Relaxed structures from a DFT study of these cases:
- Sn on Ga's site with added H near the interface of amorphous Al2O3 on amorphous InGaZnO4
- Sn on Ga's site near the interface of amorphous Al2O3 on amorphous InGaZnO4

They can include metastable forms and reference structures, such as a clean host or a free molecule. Learned potentials proposed many of the starting structures, and made any amorphous part.

A periodic cell (Al52Ga19HIn20O158SnZn20, charge +2), relaxed in r2SCAN:
271
Lattice="11 0 0 0 11 0 0 0 25.6374" pbc="T T T"
O 7.578 9.482 0.225
O 0.281 9.912 0.236
Ga 8.297 3.74 0.31
In 2.577 3.932 0.505
Zn 6.943 0.255 0.645
Zn 3.554 0.524 0.653
O 5.691 7.193 0.661
In 9.418 9.084 1.042
Ga 5.696 5.303 1.061
O 8.976 5.307 1.099
In 10.951 6.124 1.142
In 3.563 7.497 1.09
O 1.382 7.714 1.14
O 5.859 3.219 1.172
O 3.843 5.369 1.34
O 3.098 2.173 1.641
O 9.083 2.634 1.599
Zn 10.984 2.874 1.625
O 3.368 9.809 1.597
O 0.435 0.957 1.746
Zn 1.489 9.654 1.819
O 0.942 4.442 2.175
O 5.866 0.269 2.349
O 9.668 7.525 2.512
O 8.845 10.579 2.48
Ga 5.822 2.098 2.559
O 6.396 5.546 2.852
Zn 8.458 5.803 2.947
Ga 10.416 0.28 3.104
O 4.279 7.696 3.106
Ga 2.861 1.959 3.429
Zn 8.879 2.845 3.495
O 0.461 9.713 3.504
In 4.309 9.865 3.486
O 1.094 6.68 3.72
O 7.173 2.09 3.834
O 4.609 2.644 3.883
Zn 4.984 4.654 3.902
Ga 10.79 7.963 3.909
Ga 1.377 4.839 3.951
In 7.414 10.903 4.108
O 2.935 0.312 4.202
O 9.395 4.517 4.246
Zn 2.894 7.101 4.325
In 6.019 7.296 4.273
O 1.696 2.978 4.385
O 6.072 9.359 4.438
O 10.156 1.441 4.513
O 3.236 5.164 4.572
O 7.93 6.843 4.936
Zn 1.634 10.105 5.076
O 2.992 8.773 5.238
Ga 5.752 2.393 5.468
O 6.157 4.219 5.507
O 8.823 10.065 5.454
Zn 0.142 2.915 5.636
O 10.682 8.094 5.715
O 6.617 0.867 5.931
O 0.878 4.853 5.903
In 8.295 4.954 5.92
O 5.085 6.818 6.156
In 2.832 3.949 6.321
In 9.868 0.472 6.518
In 8.684 8.207 6.455
O 4.183 2.267 6.594
Zn 0.241 6.49 6.603
O 0.925 10.645 6.816
In 3.896 8.205 7.043
Zn 2.748 0.853 7.12
O 9.788 2.573 7.054
O 1.539 2.484 7.204
Zn 5.694 5.299 7.255
O 9.39 6.305 7.358
O 4.219 10.251 7.394
O 7.485 4.353 7.733
O 1.79 7.528 7.671
O 7.1 8.807 7.673
In 6.419 10.82 7.654
O 4.013 4.49 8.036
Ga 0.974 9.227 8.08
O 8.505 0.38 8.16
In 8.126 2.516 8.515
Ga 4.436 2.663 8.537
O 6.113 1.896 8.668
In 0.209 3.035 8.745
O 10.236 9.059 8.7
Zn 8.524 5.494 8.989
O 3.403 1.148 9.095
O 6.059 6.093 9.106
Zn 1.865 6.302 9.168
Ga 3.975 10.224 9.281
O 4.392 8.315 9.414
O 2.095 9.832 9.411
In 6.54 8.141 9.527
O 0.001 1.161 9.618
O 9.437 3.816 9.682
O 5.842 10.405 9.765
O 1.572 4.158 9.918
In 9.428 10.939 10.027
Zn 1.741 0.589 10.113
Ga 4.799 5.227 10.096
O 8.321 7.085 10.224
Ga 9.983 7.931 10.16
O 0.319 6.732 10.343
O 4.487 3.422 10.386
O 3.213 6.21 10.478
Zn 6.14 1.223 10.564
O 8.08 1.483 10.578
Ga 2.804 3.256 11.17
O 9.761 9.365 11.345
Sn 4.17 7.691 11.44
O 2.139 1.632 11.659
In 0.8 5.244 11.683
In 9.113 2.802 11.775
O 5.442 5.997 11.811
O 3.343 9.524 11.895
Zn 7.556 6.325 11.988
O 5.894 8.601 12.039
O 5.231 1.255 12.238
O 10.905 3.544 12.389
O 8.172 4.593 12.409
O 2.714 4.481 12.547
Zn 5.02 10.4 12.562
O 10.092 1 12.761
Ga 0.895 1.378 12.992
H 2.727 6.423 13.164
O 3.183 7.281 13.233
O 8.282 7.793 13.231
Ga 9.744 9.021 13.164
Zn 4.446 4.899 13.265
Ga 2.14 9.237 13.279
O 0.504 8.3 13.421
Ga 5.951 2.06 13.685
O 7.802 2.214 13.723
O 0.32 5.666 13.676
Ga 6.685 8.477 13.821
O 5.891 3.883 13.946
O 1.538 10.865 13.889
Al 7.765 4.108 14.058
O 6.284 10.243 14.128
Al 0.022 4.001 14.209
O 0.967 2.514 14.382
Al 0.533 7.033 14.699
O 9.491 9.951 14.697
In 9.323 1.077 14.807
O 9.383 3.775 14.912
O 7.462 5.639 15.014
O 3.099 9.203 14.95
O 4.128 5.741 15.24
O 5.677 7.648 15.218
O 5.336 1.498 15.373
Al 3.67 7.543 15.379
O 1.994 6.785 15.586
Al 1.999 10.478 15.626
Al 6.197 10.982 15.727
O 3.082 3.435 15.817
Al 5.819 5.715 15.791
O 10.189 7.284 15.759
O 0.679 4.312 16.033
Al 2.459 5.075 16.042
Al 1.421 2.546 16.105
Al 8.596 6.537 16.106
Al 9.822 9.032 16.237
O 7.836 0.359 16.254
O 2.291 1.034 16.303
O 8.129 8.296 16.341
O 0.535 9.682 16.323
Al 4.589 2.787 16.414
O 10.528 1.894 16.511
Al 9.737 3.554 16.724
O 5.735 4.138 16.732
O 5.501 9.774 16.794
Al 6.487 8.249 16.946
O 8.886 5.153 17.206
O 8.033 2.829 17.297
O 6.633 6.418 17.345
O 3.916 7.695 17.279
Al 7.236 4.352 17.644
O 2.757 10.18 17.641
Al 7.885 1.171 17.821
O 2.498 5.264 17.811
O 4.308 1.976 17.934
Al 4.202 9.329 17.89
O 1.546 2.618 18.046
Al 1.023 9.622 18.033
Al 2.65 1.088 18.143
Al 2.714 6.901 18.364
O 10.135 9.132 18.394
O 10.313 3.536 18.503
O 1.355 7.987 18.54
O 6.464 0.531 18.647
Al 10.887 1.807 18.634
Al 1.147 4.339 18.633
O 6.701 8.513 18.718
O 0.886 0.223 18.799
O 9.323 0.833 18.77
O 0.102 5.778 18.847
Al 9.443 5.081 19.204
Al 7.181 6.805 19.163
Al 10.684 7.461 19.235
O 7.441 4.792 19.34
O 8.928 6.881 19.295
Al 5.118 1.536 19.483
Al 9.47 10.299 19.622
O 4.534 9.358 19.655
Al 6.368 9.98 19.818
O 3.34 0.904 19.874
O 3.441 6.759 19.956
O 1.863 4.27 20.331
O 0.453 1.924 20.425
O 5.929 6.412 20.366
O 5.995 2.823 20.451
O 7.996 10.167 20.499
Al 0.974 0.206 20.7
Al 6.139 4.644 20.808
Al 4.832 7.78 20.774
O 2.074 9.772 20.835
O 5.565 0.374 20.884
O 9.759 4.745 20.924
O 0.106 7.501 20.961
O 10.46 10.337 21.035
Al 3.752 10.499 20.956
Al 2.936 5.489 21.073
Al 1.286 3.015 21.466
O 6.192 8.805 21.463
O 4.364 4.583 21.637
Al 6.602 1.68 21.826
Al 0.04 5.811 21.8
Al 1.659 8.19 21.767
O 3.6 8.249 22.026
Al 7.593 9.628 22.14
O 8.272 2.355 22.245
O 1.802 6.297 22.156
O 7.189 4.868 22.304
Al 8.88 4.214 22.388
O 0.987 0.478 22.511
O 2.677 2.472 22.494
O 0.407 3.981 22.622
Al 10.606 10.242 22.85
O 3.86 10.95 22.756
Al 4.132 3.379 22.922
O 6.986 0.114 23.004
O 9.063 9.086 22.981
O 5.606 2.417 23.124
O 9.774 5.957 23.076
Al 2.453 0.865 23.298
O 0.765 8.866 23.266
O 5.023 6.443 23.602
Al 6.58 5.768 23.714
Al 4.139 7.911 23.651
Al 5.346 10.834 23.735
Al 9.271 7.473 23.763
Al 8.715 1.733 23.865
O 10.001 0.531 24.176
O 9.316 3.551 24.209
O 7.575 7.177 24.201
Al 0.105 3.928 24.325
O 5.355 9.131 24.253
O 4.055 3.478 24.691
O 2.822 8.044 24.779
O 2.143 0.527 24.956
Al 5.714 2.652 25.016
Al 1.042 8.394 25.007
O 6.691 4.613 25.098
O 5.201 0.816 25.224
O 7.505 1.959 25.169
O 1.006 5.139 25.208
O 10.271 7.661 25.221
Al 6.551 8.23 25.209
O 0.587 2.569 25.34
Al 0.441 0.738 25.498

A periodic cell (Al52Ga19HIn20O158SnZn20, charge +2), relaxed in r2SCAN:
271
Lattice="11 0 0 0 11 0 0 0 25.6374" pbc="T T T"
O 7.586 9.483 0.236
O 0.279 9.918 0.243
Ga 8.296 3.733 0.321
In 2.579 3.943 0.505
Zn 6.945 0.255 0.66
Zn 3.559 0.536 0.663
O 5.717 7.178 0.653
Ga 5.705 5.297 1.081
O 8.993 5.298 1.1
In 3.588 7.503 1.06
O 1.4 7.718 1.136
In 9.421 9.084 1.063
O 5.879 3.221 1.187
In 10.966 6.132 1.157
O 3.851 5.377 1.337
O 3.114 2.191 1.639
O 9.069 2.631 1.622
Zn 10.97 2.883 1.636
O 3.369 9.805 1.576
O 0.423 0.966 1.757
Zn 1.492 9.653 1.817
O 0.946 4.44 2.175
O 5.857 0.272 2.352
O 9.665 7.52 2.531
O 8.827 10.568 2.516
Ga 5.824 2.098 2.576
O 6.419 5.537 2.875
Zn 8.482 5.777 2.952
Ga 10.397 0.296 3.114
O 4.351 7.689 3.064
Ga 2.873 1.994 3.425
In 4.331 9.871 3.446
Zn 8.866 2.829 3.522
O 0.433 9.713 3.478
O 1.083 6.67 3.691
O 7.16 2.068 3.867
O 4.618 2.664 3.9
Ga 10.79 7.96 3.931
Zn 5.007 4.67 3.959
Ga 1.365 4.83 3.959
O 2.972 0.344 4.174
Zn 2.906 7.089 4.188
In 7.431 10.897 4.169
O 9.38 4.505 4.262
In 6.086 7.313 4.26
O 1.677 2.971 4.375
O 10.121 1.432 4.539
O 6.063 9.373 4.467
O 3.231 5.162 4.575
O 7.968 6.863 5
Zn 1.634 10.171 4.983
O 2.975 8.807 5.061
Ga 5.746 2.375 5.491
Zn 0.121 2.898 5.633
O 6.169 4.198 5.558
O 8.813 10.07 5.56
O 10.737 8.104 5.739
O 0.868 4.848 5.886
O 6.632 0.869 5.989
In 8.307 4.957 5.954
O 5.083 6.784 6.097
In 2.806 3.974 6.346
In 9.813 0.499 6.627
O 4.15 2.255 6.598
In 8.756 8.205 6.567
Zn 0.317 6.488 6.65
O 0.925 10.725 6.719
In 3.886 8.232 6.829
Zn 2.716 0.857 7.079
O 9.746 2.591 7.072
O 1.518 2.484 7.17
Zn 5.679 5.301 7.274
O 9.459 6.248 7.358
O 4.205 10.19 7.402
O 1.857 7.636 7.546
O 7.047 8.765 7.668
In 6.452 10.795 7.706
O 7.473 4.404 7.801
Ga 0.862 9.249 7.839
O 4.002 4.446 8.074
O 8.491 0.385 8.326
O 10.16 8.896 8.45
In 8.076 2.533 8.533
Ga 4.392 2.602 8.536
O 6.071 1.846 8.652
In 0.241 2.977 8.759
Zn 8.631 5.477 8.99
O 3.339 1.041 9.088
O 5.842 6.114 9.108
Ga 3.934 10.155 9.275
O 10.998 1.009 9.434
O 1.974 9.639 9.35
Zn 2.038 7.466 9.487
In 6.441 8.093 9.497
O 4.263 8.281 9.581
O 9.48 3.799 9.67
O 5.794 10.363 9.791
O 1.652 3.811 10.017
Ga 4.543 5.18 10
Ga 9.929 7.94 10.026
Zn 1.673 0.436 10.091
O 8.271 7.063 10.163
In 9.387 0.159 10.349
O 0.349 6.854 10.342
O 4.492 3.336 10.369
Zn 6.051 1.241 10.566
O 7.962 1.661 10.646
O 3.008 6.227 10.608
Ga 2.86 2.987 11.226
O 9.725 9.339 11.258
In 1.058 5.229 11.513
Sn 4.192 7.613 11.589
O 2.165 1.362 11.685
In 9.114 2.982 11.74
O 5.369 5.93 11.787
Zn 7.466 6.355 11.934
O 3.322 9.468 11.954
O 5.891 8.562 12.125
O 5.22 1.233 12.287
O 10.918 3.655 12.323
O 8.108 4.66 12.421
O 10.078 0.994 12.513
O 2.808 4.255 12.546
Zn 5.008 10.372 12.592
Ga 0.865 1.298 12.971
Ga 9.743 8.936 13.069
O 8.27 7.766 13.21
Zn 4.459 4.799 13.265
H 2.668 6.418 13.335
Ga 2.113 9.252 13.325
O 3.182 7.245 13.359
O 0.499 8.283 13.403
O 0.632 5.655 13.598
Ga 6 2.029 13.714
O 7.857 2.233 13.755
Ga 6.709 8.476 13.88
O 5.916 3.846 13.981
O 1.422 10.826 13.964
Al 0.072 4.047 14.114
Al 7.766 4.146 14.073
O 6.294 10.246 14.161
O 0.891 2.48 14.324
O 9.473 9.964 14.553
Al 0.569 6.999 14.665
In 9.325 1.071 14.778
O 9.422 3.914 14.855
O 7.416 5.655 15.029
O 3.064 9.208 14.989
O 4.109 5.729 15.276
O 5.661 7.656 15.251
O 5.366 1.498 15.406
Al 3.648 7.538 15.399
O 10.15 7.271 15.629
O 1.97 6.804 15.667
Al 1.952 10.453 15.696
O 3.067 3.416 15.799
Al 5.791 5.728 15.835
Al 6.207 10.978 15.766
O 0.682 4.306 15.994
Al 2.453 5.066 16.05
Al 1.392 2.538 16.06
Al 8.582 6.528 16.087
Al 9.785 9.029 16.062
O 7.872 0.315 16.259
O 2.255 1.034 16.301
O 8.123 8.308 16.307
O 10.498 1.91 16.434
Al 4.581 2.79 16.42
O 0.438 9.687 16.359
Al 9.762 3.591 16.671
O 5.719 4.146 16.769
O 5.485 9.778 16.822
Al 6.482 8.258 16.968
O 8.042 2.83 17.234
O 8.89 5.165 17.197
O 3.918 7.688 17.295
O 6.643 6.434 17.363
Al 7.249 4.34 17.641
O 2.695 10.157 17.613
Al 7.907 1.18 17.805
O 2.497 5.243 17.821
O 4.28 1.969 17.933
Al 4.157 9.333 17.887
O 1.516 2.618 18.037
Al 2.617 1.091 18.144
Al 0.945 9.606 18.079
Al 2.704 6.889 18.363
O 10.302 3.538 18.48
O 6.473 0.555 18.633
O 1.353 7.974 18.553
O 10.159 9.126 18.55
Al 10.884 1.824 18.677
Al 1.149 4.335 18.65
O 6.736 8.527 18.729
O 0.88 0.237 18.816
O 9.329 0.85 18.781
O 0.105 5.772 18.873
Al 9.445 5.07 19.22
Al 7.192 6.808 19.17
O 7.452 4.769 19.339
O 8.931 6.86 19.323
Al 10.68 7.461 19.28
Al 5.109 1.536 19.476
O 4.529 9.359 19.642
Al 9.464 10.327 19.671
Al 6.368 9.99 19.814
O 3.326 0.891 19.87
O 3.446 6.753 19.954
O 1.876 4.264 20.341
O 0.455 1.941 20.447
O 5.934 6.406 20.358
O 5.987 2.818 20.452
O 7.98 10.208 20.523
Al 0.976 0.217 20.724
Al 6.142 4.638 20.806
Al 4.835 7.777 20.763
O 2.06 9.771 20.843
O 5.553 0.371 20.874
O 9.771 4.725 20.94
O 0.104 7.491 21.001
Al 3.747 10.49 20.961
Al 2.946 5.49 21.078
O 10.446 10.386 21.083
Al 1.303 3.02 21.488
O 6.194 8.801 21.455
O 4.373 4.585 21.641
Al 6.599 1.674 21.826
Al 0.053 5.799 21.824
Al 1.658 8.19 21.782
O 3.607 8.263 22.016
Al 7.587 9.628 22.15
O 8.268 2.352 22.248
O 1.82 6.298 22.167
O 7.188 4.869 22.305
Al 8.873 4.209 22.395
O 1.001 0.492 22.532
O 2.696 2.474 22.504
O 0.435 3.994 22.641
O 3.864 10.948 22.765
Al 4.145 3.386 22.931
Al 10.607 10.257 22.878
O 6.977 0.114 23.007
O 9.06 9.088 22.993
O 5.614 2.417 23.13
O 9.779 5.95 23.092
Al 2.467 0.873 23.315
O 0.766 8.875 23.278
O 5.027 6.445 23.595
Al 4.149 7.916 23.64
Al 6.582 5.767 23.719
Al 5.346 10.835 23.747
Al 9.279 7.473 23.769
Al 8.716 1.737 23.869
O 10.003 0.538 24.19
O 9.318 3.548 24.209
O 7.582 7.174 24.199
Al 0.103 3.94 24.338
O 5.365 9.13 24.258
O 4.065 3.483 24.699
O 2.829 8.05 24.764
O 2.146 0.539 24.972
Al 5.722 2.656 25.024
Al 1.046 8.398 25.013
O 6.695 4.607 25.101
O 5.205 0.82 25.232
O 7.511 1.957 25.177
O 1.012 5.151 25.214
O 10.274 7.665 25.233
Al 6.567 8.229 25.21
O 0.582 2.579 25.353
Al 0.442 0.748 25.511

A periodic cell (Al52Ga19HIn20O158SnZn20, charge +2), relaxed in r2SCAN:
271
Lattice="11 0 0 0 11 0 0 0 25.6374" pbc="T T T"
O 7.591 9.466 0.245
Ga 8.292 3.71 0.316
O 0.282 9.906 0.255
In 2.581 3.921 0.498
Zn 6.928 0.234 0.634
Zn 3.565 0.502 0.644
O 5.727 7.165 0.671
Ga 5.707 5.281 1.09
O 9.002 5.272 1.092
In 10.967 6.116 1.132
In 3.592 7.481 1.058
O 1.402 7.697 1.129
In 9.424 9.065 1.081
O 5.889 3.196 1.2
O 3.853 5.357 1.336
O 3.124 2.163 1.618
O 9.05 2.607 1.63
Zn 10.95 2.866 1.629
O 3.383 9.769 1.563
O 0.425 0.956 1.766
Zn 1.506 9.627 1.816
O 0.94 4.418 2.161
O 5.854 0.234 2.329
O 9.675 7.485 2.545
Ga 5.835 2.052 2.576
O 8.852 10.522 2.565
O 6.433 5.507 2.894
Zn 8.498 5.735 2.941
Ga 10.423 0.27 3.132
O 4.369 7.663 3.076
Ga 2.881 1.942 3.397
In 4.373 9.84 3.424
Zn 8.85 2.776 3.531
O 0.458 9.682 3.486
O 1.119 6.657 3.688
O 7.154 1.995 3.895
O 4.625 2.61 3.904
Ga 1.382 4.811 3.926
Ga 10.813 7.93 3.935
Zn 5.038 4.608 3.971
O 2.982 0.287 4.135
Zn 2.934 7.067 4.212
In 7.476 10.844 4.228
O 9.368 4.46 4.255
In 6.102 7.271 4.287
O 1.699 2.932 4.361
O 6.097 9.33 4.459
O 10.123 1.403 4.557
O 3.255 5.129 4.553
Zn 1.669 10.119 4.983
O 7.983 6.839 5.056
O 3.022 8.772 5.113
Ga 5.757 2.278 5.499
Zn 0.082 2.884 5.616
O 6.176 4.107 5.587
O 8.864 10.037 5.624
O 10.79 8.071 5.748
O 0.86 4.803 5.832
O 6.638 0.783 6.042
In 8.351 4.928 5.97
In 2.784 3.85 6.232
O 5.136 6.746 6.156
O 4.127 2.152 6.575
Zn 0.384 6.445 6.64
In 8.81 8.171 6.609
In 9.841 0.478 6.699
O 0.963 10.665 6.733
In 3.923 8.194 6.88
Zn 2.671 0.793 7.104
O 9.735 2.567 7.09
O 1.484 2.439 7.153
Zn 5.697 5.187 7.256
O 9.538 6.205 7.36
O 4.288 10.121 7.505
O 1.897 7.565 7.589
O 7.529 4.425 7.823
O 7.107 8.733 7.766
Ga 0.889 9.176 7.832
In 6.453 10.764 7.823
O 3.908 4.359 7.972
O 8.484 0.365 8.379
Ga 4.351 2.506 8.5
In 8.073 2.528 8.548
O 10.191 8.833 8.452
O 6.063 1.855 8.639
In 0.306 2.952 8.798
Zn 8.796 5.416 9.003
O 3.284 0.994 9.066
O 5.717 5.879 9.157
O -0.001 0.963 9.399
In 6.465 7.758 9.415
O 1.996 9.565 9.374
Ga 3.954 10.125 9.379
Zn 1.994 7.467 9.561
O 4.378 8.247 9.615
O 9.545 3.742 9.687
Ga 4.189 5.082 9.736
O 1.711 3.856 10.043
O 5.725 10.508 9.978
Zn 1.651 0.37 10.103
Ga 9.936 7.921 10.058
O 8.314 6.96 10.174
O 4.435 3.311 10.31
In 9.365 0.185 10.387
O 0.344 6.816 10.397
Zn 5.989 1.378 10.642
O 7.921 1.712 10.656
O 3.041 6.245 10.65
O 9.713 9.338 11.247
Ga 2.878 2.956 11.288
H 6.032 9.584 11.256
In 1.118 5.235 11.633
Sn 4.244 7.664 11.647
O 2.148 1.337 11.673
In 9.15 2.978 11.75
O 6.071 8.749 11.839
O 3.376 9.599 11.885
O 5.543 6.225 12.138
Zn 7.546 6.378 12.053
O 5.071 1.447 12.349
O 0.015 3.525 12.339
O 10.053 0.945 12.437
O 8.239 4.685 12.456
O 2.833 4.227 12.594
Ga 0.829 1.261 12.943
Zn 4.585 10.701 12.898
Ga 9.769 9.025 13.081
O 8.262 7.885 13.222
Zn 4.414 5.011 13.294
O 3.211 7.435 13.336
Ga 2.179 9.128 13.312
O 0.475 8.289 13.389
O 0.396 5.626 13.592
Ga 5.962 2.187 13.741
O 7.822 2.251 13.714
Ga 6.696 8.592 13.823
O 1.489 10.781 13.874
O 5.938 3.994 14
Al 0.04 3.982 14.141
Al 7.797 4.174 14.08
O 6.13 10.317 14.106
O 0.726 2.332 14.398
Al 0.541 6.984 14.625
O 9.491 10.05 14.574
In 9.325 1.17 14.826
O 9.4 3.778 14.9
O 7.505 5.693 15.022
O 3.126 9.291 15.017
O 5.704 7.695 15.174
O 4.128 5.763 15.253
Al 3.642 7.557 15.258
O 5.328 1.562 15.396
O 1.965 6.812 15.596
Al 1.949 10.486 15.634
Al 6.162 0.036 15.745
Al 5.835 5.734 15.746
O 10.164 7.309 15.653
O 3.053 3.436 15.766
O 0.687 4.295 15.946
Al 2.454 5.096 16.007
Al 1.389 2.543 16.088
Al 8.588 6.587 16.138
Al 9.811 9.066 16.069
O 7.823 0.389 16.226
O 2.269 1.045 16.286
O 8.139 8.377 16.318
O 0.466 9.726 16.339
Al 4.561 2.842 16.434
O 10.497 1.909 16.568
Al 9.744 3.588 16.726
O 5.722 4.185 16.75
O 5.492 9.809 16.797
Al 6.482 8.287 16.932
O 8.91 5.18 17.203
O 3.933 7.7 17.246
O 8.029 2.856 17.276
O 6.689 6.46 17.309
Al 7.242 4.383 17.635
O 2.716 10.197 17.648
Al 7.884 1.196 17.811
O 2.484 5.26 17.783
O 4.279 2.006 17.937
Al 4.163 9.336 17.855
O 1.534 2.636 18.031
Al 2.624 1.096 18.142
Al 0.976 9.628 18.058
Al 2.725 6.905 18.321
O 10.316 3.564 18.506
O 1.368 7.99 18.525
O 10.175 9.144 18.516
O 6.454 0.563 18.629
Al 10.871 1.825 18.634
Al 1.159 4.349 18.652
O 6.711 8.536 18.707
O 0.874 0.249 18.808
O 9.304 0.853 18.783
O 0.118 5.791 18.878
Al 9.452 5.1 19.213
Al 7.193 6.832 19.157
O 7.446 4.81 19.331
O 8.937 6.891 19.295
Al 10.698 7.484 19.258
Al 5.105 1.558 19.477
O 4.525 9.373 19.63
Al 9.465 10.326 19.654
Al 6.358 10.001 19.801
O 3.329 0.919 19.872
O 3.447 6.757 19.926
O 1.888 4.267 20.334
O 0.45 1.949 20.429
O 5.994 2.838 20.447
O 5.936 6.428 20.352
O 7.978 10.188 20.501
Al 0.964 0.229 20.711
Al 4.825 7.793 20.741
Al 6.145 4.661 20.803
O 2.061 9.786 20.841
O 5.556 0.389 20.872
O 9.759 4.755 20.934
Al 3.744 10.51 20.942
O 0.104 7.513 20.987
Al 2.948 5.503 21.063
O 10.44 10.388 21.073
Al 1.3 3.021 21.473
O 6.177 8.817 21.454
O 4.375 4.601 21.64
Al 6.601 1.688 21.817
Al 0.046 5.817 21.81
Al 1.658 8.199 21.773
O 3.6 8.243 22.01
Al 7.587 9.628 22.133
O 8.273 2.356 22.241
O 1.811 6.3 22.151
O 7.191 4.874 22.306
Al 8.881 4.213 22.392
O 0.993 0.499 22.523
O 2.692 2.48 22.503
O 0.415 3.983 22.626
O 3.861 10.945 22.753
Al 4.145 3.393 22.924
Al 10.605 10.256 22.867
O 6.985 0.116 22.998
O 9.055 9.084 22.985
O 5.616 2.425 23.123
O 9.786 5.955 23.094
Al 2.463 0.871 23.304
O 0.765 8.878 23.276
O 5.028 6.438 23.624
Al 4.148 7.908 23.634
Al 6.583 5.757 23.727
Al 5.349 10.825 23.725
Al 9.276 7.474 23.769
Al 8.713 1.725 23.858
O 10.001 0.527 24.189
O 9.316 3.54 24.21
O 7.584 7.162 24.208
Al 0.104 3.922 24.327
O 5.368 9.123 24.257
O 4.068 3.476 24.696
O 2.83 8.044 24.762
O 2.143 0.525 24.961
Al 5.722 2.648 25.019
Al 1.048 8.395 25.008
O 6.691 4.591 25.109
O 5.205 0.809 25.212
O 7.51 1.945 25.169
O 1.02 5.131 25.202
O 10.272 7.661 25.235
Al 6.565 8.217 25.214
O 0.576 2.564 25.353
Al 0.442 0.733 25.51
